Relaxed crystal structures

Nd3Ni4As4 (Immm), relaxed in r2SCAN:
{"group": "Immm", "cell": {"a": 4.092, "b": 4.082, "c": 23.91}, "sites": [["Nd", "2a", 0, 0, 0], ["Nd", "4j", 0.5, 0, 0.3478], ["Ni", "4i", 0, 0, 0.2499], ["Ni", "4j", 0.5, 0, 0.0971], ["As", "4i", 0, 0, 0.4445], ["As", "4j", 0.5, 0, 0.1961]]}

Ni5Ga4As2 (Immm), relaxed in r2SCAN:
{"group": "Immm", "cell": {"a": 3.892, "b": 3.919, "c": 21.643}, "sites": [["Ni", "2a", 0, 0, 0], ["Ni", "4i", 0, 0, 0.1329], ["Ni", "4i", 0, 0, 0.3608], ["Ga", "4j", 0.5, 0, 0.0638], ["Ga", "4j", 0.5, 0, 0.4323], ["As", "4j", 0.5, 0, 0.1971]]}

Ni7Te4 (Immm), relaxed in r2SCAN:
{"group": "Immm", "cell": {"a": 3.809, "b": 3.764, "c": 25.858}, "sites": [["Ni", "2a", 0, 0, 0], ["Ni", "4i", 0, 0, 0.1347], ["Ni", "4i", 0, 0, 0.3695], ["Ni", "4j", 0.5, 0, 0.198], ["Te", "4j", 0.5, 0, 0.067], ["Te", "4j", 0.5, 0, 0.2989]]}

TlCu4Ni2Se4 (C2/m), relaxed in r2SCAN:
{"group": "C2/m", "cell": {"a": 24.045, "b": 4.119, "c": 4.145, "beta": 97.87}, "sites": [["Tl", "2a", 0, 0, 0], ["Cu", "4i", 0.1061, 0, 0.4302], ["Cu", "4i", 0.2482, 0, 0.6686], ["Ni", "4i", 0.3593, 0, 0.8098], ["Se", "4i", 0.1937, 0, 0.1331], ["Se", "4i", 0.415, 0, 0.3398]]}

Co3Ni2Ga4Ge2 (Immm), relaxed in r2SCAN:
{"group": "Immm", "cell": {"a": 4.068, "b": 3.993, "c": 17.185}, "sites": [["Co", "2a", 0, 0, 0], ["Co", "4i", 0, 0, 0.1603], ["Ni", "4i", 0, 0, 0.3339], ["Ga", "4j", 0.5, 0, 0.0766], ["Ge", "4j", 0.5, 0, 0.4204], ["Ga", "4j", 0.5, 0, 0.2489]]}

Ni5Zn4Si2 (Immm), relaxed in r2SCAN:
{"group": "Immm", "cell": {"a": 3.988, "b": 3.866, "c": 17.122}, "sites": [["Ni", "2a", 0, 0, 0], ["Ni", "4i", 0, 0, 0.1561], ["Ni", "4i", 0, 0, 0.3388], ["Zn", "4j", 0.5, 0, 0.075], ["Si", "4j", 0.5, 0, 0.4202], ["Zn", "4j", 0.5, 0, 0.2489]]}

Co2Ni3Zn2Ga2Ge2 (Immm), relaxed in r2SCAN:
{"group": "Immm", "cell": {"a": 4.058, "b": 4.037, "c": 17.037}, "sites": [["Ni", "2a", 0, 0, 0], ["Ni", "4i", 0, 0, 0.1609], ["Co", "4i", 0, 0, 0.3369], ["Ga", "4j", 0.5, 0, 0.0781], ["Ge", "4j", 0.5, 0, 0.4179], ["Zn", "4j", 0.5, 0, 0.2487]]}

Co3Ni2Al4Si2 (Immm), relaxed in r2SCAN:
{"group": "Immm", "cell": {"a": 3.982, "b": 3.921, "c": 16.826}, "sites": [["Co", "2a", 0, 0, 0], ["Ni", "4i", 0, 0, 0.1614], ["Co", "4i", 0, 0, 0.337], ["Al", "4j", 0.5, 0, 0.0772], ["Si", "4j", 0.5, 0, 0.4225], ["Al", "4j", 0.5, 0, 0.2499]]}

Ni5Zn4Ge2 (Immm), relaxed in r2SCAN:
{"group": "Immm", "cell": {"a": 4.021, "b": 3.95, "c": 17.3}, "sites": [["Ni", "2a", 0, 0, 0], ["Ni", "4i", 0, 0, 0.1602], ["Ni", "4i", 0, 0, 0.335], ["Zn", "4j", 0.5, 0, 0.0767], ["Ge", "4j", 0.5, 0, 0.4181], ["Zn", "4j", 0.5, 0, 0.248]]}

CoNi4Zn4Ge2 (Immm), relaxed in LDA:
{"group": "Immm", "cell": {"a": 3.943, "b": 3.852, "c": 17.254}, "sites": [["Co", "2a", 0, 0, 0], ["Ni", "4i", 0, 0, 0.1587], ["Ni", "4i", 0, 0, 0.3351], ["Zn", "4j", 0.5, 0, 0.0758], ["Ge", "4j", 0.5, 0, 0.4199], ["Zn", "4j", 0.5, 0, 0.2484]]}

CoNi4Zn2Ga2Ge2 (Immm), relaxed in r2SCAN:
{"group": "Immm", "cell": {"a": 4.058, "b": 4.003, "c": 17.004}, "sites": [["Co", "2a", 0, 0, 0], ["Ni", "4i", 0, 0, 0.1588], ["Ni", "4i", 0, 0, 0.3364], ["Ga", "4j", 0.5, 0, 0.0777], ["Ge", "4j", 0.5, 0, 0.4193], ["Zn", "4j", 0.5, 0, 0.249]]}
